Relaxed structures: amorphous Ge42Se31Te27

A learned potential made each cell by melting and quenching, and DFT then relaxed it at 0 K.

A cell of the glass, with its volume free (Ge42Se31Te27), relaxed in r2SCAN+rVV10:
100
Lattice="14.3579 0 0 0 14.3579 0 0 0 14.3579" pbc="T T T"
Se 7.601 10.393 0.395
Ge 9.705 9.36 0.504
Te 0.732 6.205 0.551
Ge 8.164 12.699 0.569
Ge 3.407 5.973 0.877
Te 3.781 8.556 1.118
Se 12.544 1.352 1.223
Ge 9.332 6.403 1.705
Ge 1.312 3.526 1.765
Te 11.228 4.703 1.95
Se 14.205 9.502 2.147
Te 2.245 0.977 2.151
Ge 14.305 13.878 2.217
Se 7.168 5.673 2.331
Ge 12.502 7.306 2.254
Se 8.794 1.458 2.419
Ge 1.588 7.825 2.524
Se 2.404 11.838 2.462
Se 5.248 0.011 2.666
Ge 10.902 0.382 2.669
Se 10.093 8.491 2.755
Se 10.804 12.376 2.829
Ge 7.587 13.733 2.805
Te 3.622 4.498 3.004
Se 14.253 3.533 3.923
Ge 4.207 12.583 3.883
Ge 0.972 10.606 3.955
Se 5.733 10.746 4.051
Ge 0.901 5.827 4.307
Ge 7.284 5.416 4.728
Ge 11.903 4.412 4.781
Se 11.758 0.768 4.871
Te 12.829 7.023 4.955
Se 6.434 3.213 5.139
Te 2.416 8.873 5.173
Se 8.066 13.606 5.23
Ge 10.767 12.843 5.302
Ge 14.208 14.083 5.424
Se 9.451 5.8 5.648
Se 5.798 7.084 5.574
Te 13.573 11.45 5.637
Ge 7.087 11.49 5.872
Te 3.291 1.574 6.08
Te 2.934 13.194 6.144
Te 9.021 9.818 6.164
Te 2.091 5.295 6.675
Ge 0.603 2.933 6.777
Se 9.644 2.178 6.883
Ge 7.303 8.112 7.105
Ge 7.425 2.786 7.284
Te 12.567 4.304 7.712
Ge 2.191 10.11 7.673
Ge 8.629 6.242 7.913
Se 5.808 11.634 7.938
Te 13.253 0.073 7.983
Se 6.53 0.839 8.335
Ge 11.736 12.15 8.26
Se 3.673 8.322 8.5
Se 0.192 8.903 8.508
Ge 4.205 1.336 8.589
Ge 5.779 9.326 8.591
Se 7.03 4.65 8.718
Ge 11.158 2.17 8.9
Ge 0.361 5.663 8.85
Se 9.624 13.272 9.019
Se 10.253 6.608 9.54
Te 1.111 3.086 9.561
Te 3.863 3.582 9.831
Ge 3.184 11.574 9.798
Ge 10.015 4.224 10.349
Te 2.876 14.181 10.301
Ge 0.836 8.524 10.762
Te 12.863 12.135 10.903
Se 9.755 9.876 10.984
Ge 10.063 12.258 11.115
Te 6.327 8.958 11.168
Se 2.247 6.677 11.299
Se 6.899 13.034 11.303
Ge 5.143 11.369 11.426
Ge 13.335 1.778 11.54
Ge 6.706 2.252 11.54
Te 1.785 10.624 11.924
Te 9.27 1.146 12.003
Te 13.043 7.637 11.963
Ge 11.9 9.916 11.964
Te 11.995 4.103 12.275
Te 8.081 4.603 12.253
Ge 4.016 7.867 12.597
Te 4.884 5.354 13.247
Te 0.858 2.537 13.303
Ge 12.566 0.021 13.415
Ge 10.164 13.34 13.403
Ge 6.225 13.514 13.581
Se 4.509 11.813 13.721
Ge 2.264 0.294 13.79
Ge 9.828 3.107 13.802
Se 9.323 7.262 13.8
Te 5.398 1.612 13.871
Se 0.052 12.964 14.214
Se 11.585 10.675 14.262

A cell of the glass, with its volume free (Ge42Se31Te27), relaxed in r2SCAN+rVV10:
100
Lattice="14.4645 0 0 0 14.4645 0 0 0 14.4645" pbc="T T T"
Ge 8.29 1.124 0.215
Ge 13.832 2.35 0.283
Se 3.723 7.977 0.324
Ge 7.554 8.313 0.363
Ge 10.529 6.284 0.501
Se 13.098 0.037 0.798
Se 9.858 8.599 0.803
Se 6.293 0.053 1.124
Te 4.985 4.172 1.057
Te 13.034 6.734 1.23
Ge 3.57 10.221 1.251
Te 9.934 2.412 1.801
Ge 4.761 6.583 2.027
Ge 0.286 12.227 1.991
Se 2.515 13.698 1.971
Se 12.324 10.63 2.142
Te 8.934 4.947 2.195
Se 1.33 9.829 2.163
Se 6.835 7.638 2.534
Ge 0.097 2.617 2.707
Se 1.148 4.817 2.982
Ge 9.176 13.854 3.038
Ge 12.582 8.449 3.156
Te 8.682 11.148 3.203
Ge 5.712 0.809 3.344
Te 5.018 10.866 3.408
Ge 4.827 3.199 3.525
Ge 4.12 13.365 3.743
Se 12.548 2.901 4.085
Se 3.682 6.653 4.135
Se 11.383 13.97 4.122
Ge 12.137 11.759 4.295
Se 1.522 1.537 4.43
Ge 13.533 5.301 4.434
Te 10.426 7.868 4.627
Ge 1.44 10.059 4.624
Ge 2.642 3.852 4.808
Te 6.928 4.153 4.797
Se 14.193 8.328 4.931
Te 0.058 12.358 5.119
Te 7.573 0.28 5.156
Ge 10.243 10.466 5.166
Ge 7.159 11.963 5.447
Ge 3.893 9.268 5.501
Ge 13.911 1.767 6
Ge 5.277 5.883 6.11
Te 6.668 8.334 6.217
Te 3.218 13.642 6.223
Te 14.307 4.338 6.888
Te 10.172 4.519 6.986
Ge 11.739 6.788 6.984
Te 9.166 11.484 7.234
Se 2.354 7.099 7.275
Te 4.454 11.418 7.281
Te 3.828 3.179 7.53
Te 13.418 9.616 8.161
Ge 0.71 11.681 8.323
Ge 1.977 4.917 8.521
Se 10.151 8.017 8.536
Ge 5.964 8.234 8.716
Ge 9.184 5.911 8.887
Te 13.307 13.591 9.03
Ge 3.429 8.223 9.09
Se 6.511 1.261 9.22
Te 6.595 5.703 9.21
Ge 4.232 1.835 9.765
Ge 2.04 10.144 10.063
Te 7.247 9.93 10.202
Ge 5.263 12.295 10.171
Te 0.562 2.77 10.341
Se 9.313 13.662 10.336
Te 13.397 5.873 10.46
Ge 12.969 8.483 10.472
Te 2.944 14.123 10.494
Se 10.206 4.913 10.85
Se 3.493 6.62 10.865
Ge 13.873 0.527 11.12
Ge 7.495 0.448 11.205
Ge 1.197 6.638 11.514
Se 3.758 10.884 11.677
Se 4.384 3.078 11.84
Se 0.626 8.978 11.822
Se 11.823 1.559 11.9
Ge 5.63 8.975 12.22
Te 11.066 9.013 12.19
Ge 10.69 13.958 12.263
Ge 2.049 3.188 12.445
Se 6.267 13.278 12.432
Ge 10.003 6.602 12.521
Se 12.187 12.127 12.486
Se 7.996 2.29 12.622
Te 7.381 6.548 12.903
Ge 4.15 0.141 13.012
Ge 13.95 13.62 13.223
Te 1.557 5.37 13.74
Se 0.913 11.773 13.814
Se 1.669 1.571 14.11
Se 6.697 10.36 14.067
Se 9.55 13.599 14.312
Ge 3.261 12.427 14.355

A cell of the glass, with its volume free (Ge42Se31Te27), relaxed in r2SCAN+rVV10:
100
Lattice="14.3902 0 0 0 14.3902 0 0 0 14.3902" pbc="T T T"
Se 9.901 13.015 0.048
Ge 13.266 6.985 0.318
Te 0.79 12.399 0.38
Ge 5.71 10.125 0.48
Ge 6.838 6.437 0.61
Te 7.038 1.742 0.944
Ge 13.39 14.204 1.05
Se 12.346 9.552 1.376
Ge 9.346 3.068 1.623
Se 4.886 5.203 1.593
Se 7.727 9.538 1.583
Ge 0.371 9.933 1.716
Se 3.846 10.608 1.913
Se 14.204 1.844 2.056
Ge 1.852 6.039 2.16
Se 10.196 6.754 2.241
Te 3.215 0.385 2.276
Ge 11.637 4.619 2.295
Ge 6.001 3.364 2.664
Se 13.704 6.317 2.783
Te 9.909 0.829 3.074
Ge 4.31 12.625 3.193
Se 6.67 12.938 3.206
Te 12.224 13.151 3.226
Ge 11.94 8.208 3.465
Ge 8.057 6.507 3.598
Ge 5.009 7.592 3.618
Ge 7.337 10.672 3.641
Ge 4.15 2.259 3.94
Se 7.992 3.984 3.894
Se 2.449 7.784 3.9
Ge 13.477 0.971 4.157
Te 2.009 3.736 4.287
Te 14.051 11.165 4.306
Te 9.799 10.767 4.398
Se 11.292 4.342 4.752
Ge 11.371 2.026 4.905
Se 5.356 5.812 5.404
Se 3.521 12.055 5.421
Te 5.806 9.65 5.457
Ge 1.243 12.66 5.716
Se 0.769 0.6 5.775
Ge 7.405 0.673 5.787
Ge 2.636 5.992 5.818
Te 9.022 6.769 6.243
Te 4.879 1.507 6.277
Te 14.128 6.095 6.478
Ge 9.638 9.308 6.5
Ge 6.398 7.394 6.971
Ge 0.192 8.756 7.07
Ge 10.747 1.484 7.233
Se 6.898 13.079 7.177
Se 11.811 9.477 7.345
Te 11.181 13.279 7.464
Se 8.528 2.263 7.591
Te 3.014 8.527 7.593
Te 0.617 12.03 8.184
Ge 8.828 12.582 8.425
Ge 0.596 4.827 8.606
Se 8.544 10.109 8.587
Se 2.957 4.761 8.655
Te 11.682 3.243 8.888
Te 14.297 2.36 9.01
Ge 2.565 10.601 9.162
Te 2.858 0.889 9.297
Ge 10.555 8.464 9.396
Se 9.013 5.128 9.688
Ge 14.188 8.743 9.679
Te 4.85 11.59 9.775
Se 6.116 2.754 9.92
Ge 2.998 6.901 9.913
Ge 5.451 0.14 9.96
Te 5.75 6.587 9.957
Ge 8.671 2.632 10.203
Te 13.726 6.231 10.47
Te 8.432 13.371 10.849
Se 1.557 9.688 11.113
Te 12.187 9.71 11.087
Ge 6.502 8.942 11.445
Ge 5.606 4.418 11.521
Te 12.389 13.635 11.468
Ge 2.882 1.438 11.779
Ge 9.087 5.92 11.889
Ge 0.706 13.089 12.071
Se 8.793 8.25 12.175
Ge 10.348 11.868 12.218
Ge 12.414 3.772 12.333
Ge 4.073 12.035 12.353
Se 4.784 0.095 12.475
Ge 1.388 5.735 12.467
Se 0.854 1.056 12.924
Te 3.652 3.621 13.051
Se 7.421 4.609 13.149
Se 11.032 5.702 13.165
Se 6.422 11.598 13.203
Te 4.989 7.921 13.577
Se 10.743 2.323 13.659
Ge 11.567 0.137 13.781
Se 14.237 4.493 14.004
Te 1.396 7.956 14.223

A cell of the glass, with its volume free (Ge42Se31Te27), relaxed in r2SCAN+rVV10:
100
Lattice="14.3381 0 0 0 14.3381 0 0 0 14.3381" pbc="T T T"
Ge 7.314 6.145 0.164
Ge 10.08 1.739 0.515
Te 4.604 6.541 0.625
Ge 5.74 12.481 0.617
Se 0.846 10.352 0.748
Te 11.469 11.988 0.775
Te 0.703 0.234 1.129
Se 10.183 4.056 1.149
Se 5.308 10.06 1.073
Se 2.556 3.288 1.163
Se 8.797 9.02 1.301
Ge 3.362 0.947 1.535
Ge 12.675 5.434 1.643
Ge 13.598 8.825 1.797
Te 6.394 2.803 2.189
Ge 9.438 11.108 2.189
Ge 0.877 12.241 2.186
Te 0.818 6.811 2.44
Te 7.529 12.785 2.58
Ge 4.791 4.897 2.711
Te 10.071 0.723 2.927
Ge 3.642 9.743 2.936
Se 13.285 3.261 3.347
Ge 10.814 3.189 3.409
Te 10.785 6.648 3.366
Se 2.993 12.175 3.405
Ge 2.482 4.019 3.507
Ge 13.364 0.573 3.55
Te 6.586 6.651 3.903
Ge 12.136 8.811 3.933
Te 13.558 11.941 4.119
Te 3.365 1.558 4.359
Ge 1.486 8.612 4.525
Te 10.228 10.527 4.569
Se 5.441 10.216 4.819
Ge 0.929 1.084 5.195
Ge 9.843 4.664 5.267
Ge 13.981 4.804 5.33
Ge 1.594 11.291 5.444
Ge 5.117 7.977 5.589
Se 5.641 13.843 5.898
Se 2.902 7.221 5.996
Te 13.597 8.258 6.019
Se 12.072 0.593 6.17
Se 5.54 3.261 6.405
Se 9.098 2.23 6.506
Se 11.822 4.618 6.731
Ge 7.894 6.146 6.745
Ge 4.347 11.844 6.658
Se 9.072 13.02 6.883
Se 1.386 13.607 6.867
Te 0.935 2.971 7.013
Se 9.785 7.841 7.015
Ge 8.011 9.819 7.198
Ge 3.732 1.901 7.556
Ge 13.431 13.633 7.625
Se 6.223 7.979 7.731
Te 12.509 11.185 7.661
Ge 6.934 13.468 7.812
Ge 11.278 2.356 7.88
Ge 7.294 2.8 7.931
Ge 4.932 5.244 8.568
Se 5.862 11.515 8.635
Ge 10.358 12.192 8.713
Te 2.387 9.841 8.997
Se 7.583 4.844 9.145
Te 0.783 5.699 9.182
Se 6.877 0.932 9.416
Ge 9.884 7.913 9.535
Se 8.996 10.379 9.664
Te 3.74 3.296 9.881
Se 12.248 8.52 9.935
Se 2.908 13.825 9.924
Ge 13.152 14.12 10.063
Se 10.75 14.06 10.203
Ge 2.269 7.553 10.336
Ge 12.959 6.37 10.514
Se 14.149 1.868 10.673
Se 4.551 6.876 10.746
Ge 2.039 11.793 10.747
Te 11.033 4.611 10.911
Te 13.918 12.107 11.536
Ge 4.781 13.514 11.569
Ge 12.694 3.022 12.191
Te 7.768 7.647 12.251
Te 6.59 4.365 12.51
Ge 3.897 5.118 12.514
Te 10.744 10.93 12.636
Ge 13.848 6.515 12.777
Te 1.638 7.954 12.827
Ge 4.962 9.803 12.895
Se 6.932 11.515 12.868
Se 3.255 11.776 12.851
Te 3.948 1.327 13.004
Te 8.236 0.842 13.26
Ge 8.559 9.775 13.422
Se 11.983 1.158 13.505
Se 14.293 4.267 13.501
Ge 6.18 2.269 13.999
Te 12.04 7.691 14.27

A cell of the glass, with its volume free (Ge42Se31Te27), relaxed in r2SCAN+rVV10:
100
Lattice="14.3245 0 0 0 14.3245 0 0 0 14.3245" pbc="T T T"
Se 4.149 0.622 0.443
Se 0.739 13.83 0.372
Ge 4.518 12.588 0.754
Se 8.446 9.511 0.882
Ge 12.737 14.084 1.109
Ge 6.351 1.24 1.155
Ge 10.426 2.466 1.281
Se 12.01 7.73 1.27
Ge 0.96 6.489 1.476
Se 4.233 8.989 1.6
Ge 4.813 6.607 1.668
Ge 9.738 13.571 1.725
Se 2.97 5.152 1.858
Se 12.931 2.111 2.185
Se 0.307 10.33 2.155
Ge 8.463 6.262 2.386
Ge 1.845 8.576 2.558
Te 7.186 13.556 2.606
Ge 1.474 14.003 2.602
Se 5.883 3.011 2.697
Se 10.706 11.695 3.109
Te 3.29 12.165 3.119
Se 2.101 1.879 3.173
Ge 9.023 10.03 3.165
Ge 12.819 9.1 3.373
Te 9.798 4.135 3.474
Ge 4.387 1.122 3.835
Te 6.147 6.155 3.882
Te 13.965 6.379 3.899
Se 14.03 13.375 4.133
Te 9.857 7.781 4.222
Te 6.765 10.554 4.292
Ge 13.071 1.217 4.402
Ge 7.92 2.375 4.429
Se 2.594 8.909 4.829
Ge 7.169 8.232 5.584
Te 10.842 0.94 5.728
Ge 1.412 7.055 5.749
Se 14.141 2.856 5.789
Se 3.938 2.318 5.997
Te 3.747 12.525 6.308
Se 3.041 5.496 6.485
Te 7.253 14.146 6.49
Ge 2.067 0.478 6.629
Te 7.495 3.96 6.62
Ge 12.123 2.793 7.098
Ge 5.968 1.954 7.198
Ge 8.992 9.313 7.213
Te 11.691 10.024 7.189
Se 11.245 5.012 7.274
Te 5.078 8.977 7.455
Se 0.024 7.614 7.591
Ge 1.634 11.096 7.704
Se 0.043 12.992 7.752
Ge 10.27 12.378 7.9
Ge 3.499 6.998 8.354
Se 8.805 7.315 8.579
Ge 3.153 0.49 8.999
Ge 6.843 13.491 9.126
Se 12.388 1.759 9.214
Te 8.204 11.012 9.242
Te 3.827 12.192 9.189
Se 5.17 1.783 9.458
Ge 6.71 8.188 9.535
Te 1.21 4.231 9.578
Ge 11.278 5.339 9.662
Ge 1.262 7.284 9.716
Te 5.419 5.678 9.758
Ge 12.358 9.869 9.761
Se 8.868 0.525 9.96
Ge 14.177 12.875 10.204
Ge 13.036 3.747 10.362
Te 11.417 12.263 10.366
Te 0.532 10.126 10.515
Te 9.209 4.243 10.808
Ge 11.674 7.597 10.777
Te 2.004 0.601 11.365
Ge 2.044 3.127 11.83
Se 5.861 13.724 11.966
Ge 8.097 0.245 12.148
Te 6.218 9.71 12.109
Se 13.408 6.829 12.166
Ge 4.563 5.949 12.307
Se 9.722 7.828 12.268
Se 2.768 7.561 12.566
Ge 12.908 3.026 12.723
Se 4.156 3.67 12.744
Te 11.889 0.674 12.98
Ge 9.186 5.469 13.195
Te 12.318 10.762 13.421
Ge 4.029 9.385 13.481
Se 2.875 11.463 13.518
Ge 6.451 11.959 13.477
Te 9.061 12.465 13.481
Te 7.82 2.411 13.617
Se 0.684 3.454 13.737
Se 6.223 6.27 14.037
Ge 13.951 8.57 14.007
Ge 10.588 9.086 14.232
Te 11.576 4.622 14.302

A cell of the glass, with its volume free (Ge42Se31Te27), relaxed in r2SCAN+rVV10:
100
Lattice="14.3393 0 0 0 14.3393 0 0 0 14.3393" pbc="T T T"
Ge 1.761 2.196 0.119
Ge 3.701 9.267 0.152
Te 1.183 9.988 0.179
Te 7.853 8.608 0.312
Ge 13.755 5.374 0.488
Ge 8.556 4.44 0.678
Ge 2.757 5.803 1.184
Ge 6.58 10.927 1.296
Se 3.196 12.876 1.412
Se 12.019 13.03 1.43
Se 11.651 9.481 1.603
Ge 10.299 11.444 1.646
Se 11.233 6.046 1.721
Ge 6.884 1.369 1.842
Te 7.123 6.424 1.943
Se 0.825 6.904 1.945
Se 9.167 0.725 2.449
Te 3.074 1.922 2.396
Ge 12.534 1.443 2.528
Ge 9.611 8.01 2.558
Te 4.63 9.444 2.593
Ge 2.26 11.024 2.74
Se 13.795 3.65 2.859
Ge 3.722 4.382 3.064
Te 8.405 11.103 3.442
Se 0.125 0.321 3.651
Ge 11.968 5.012 3.713
Se 5.824 14.271 3.671
Te 6.116 4.128 4.02
Ge 8.294 13.849 4.383
Se 10.143 3.734 4.506
Ge 1.179 2.647 4.69
Te 13.824 11.055 4.653
Se 2.254 5.081 4.863
Ge 12.756 13.541 5.054
Ge 5.978 1.75 5.432
Ge 11.606 1.966 5.364
Se 6.158 8.935 5.366
Se 3.252 11.966 5.591
Te 13.211 6.075 5.796
Te 9.582 7.483 5.845
Te 10.536 11.094 6.336
Te 3.431 1.746 6.373
Te 1.869 8.365 6.461
Ge 5.048 10.695 6.54
Ge 1.289 10.839 6.502
Te 13.681 3.377 6.746
Se 6.583 12.494 6.678
Se 4.702 6.183 7.023
Te 14.07 0.154 7.24
Ge 10.695 5.463 7.244
Se 10.19 1.396 7.303
Ge 2.943 4.326 7.297
Ge 7.617 8.546 7.288
Ge 8.239 11.023 7.61
Te 8.001 4.324 7.957
Ge 11.774 0.105 8.525
Ge 6.587 6.525 8.453
Ge 3.307 7.934 8.715
Se 12.971 8.793 8.705
Ge 10.965 12.16 8.668
Se 4.939 9.889 8.752
Te 0.481 11.915 8.801
Ge 11.252 7.138 9.157
Se 8.737 12.348 9.538
Te 0.673 5.794 9.748
Ge 11.715 10.294 10.038
Te 4.163 13.378 10.028
Se 0.843 1.762 10.317
Te 3.952 3.664 10.259
Ge 8.166 3.41 10.369
Te 9.584 8.767 10.407
Te 1.698 9.913 10.444
Se 7.375 1.167 10.595
Se 11.752 0.539 10.834
Ge 12.655 6.022 10.825
Ge 3.073 1.26 10.899
Te 6.02 6.958 10.972
Se 12.264 3.723 11.201
Ge 6.188 4.399 11.4
Ge 1.462 7.432 11.74
Ge 14.106 14.31 11.652
Ge 3.026 11.861 11.916
Ge 10.031 3.781 11.96
Te 12.774 11.116 12.36
Te 5.138 10.471 12.696
Te 13.327 7.453 12.928
Ge 7.447 1.479 12.951
Se 9.407 5.777 13.066
Se 3.363 0.923 13.246
Ge 10.865 9.333 13.45
Ge 11.145 13.2 13.353
Se 9.754 1.968 13.51
Se 6.267 3.556 13.685
Se 1.87 4.46 13.701
Se 9.245 11.497 13.794
Se 4.103 6.994 13.933
Ge 1.545 12.661 13.937
Te 13.621 1.535 14.102
Se 6.664 14.048 14.193
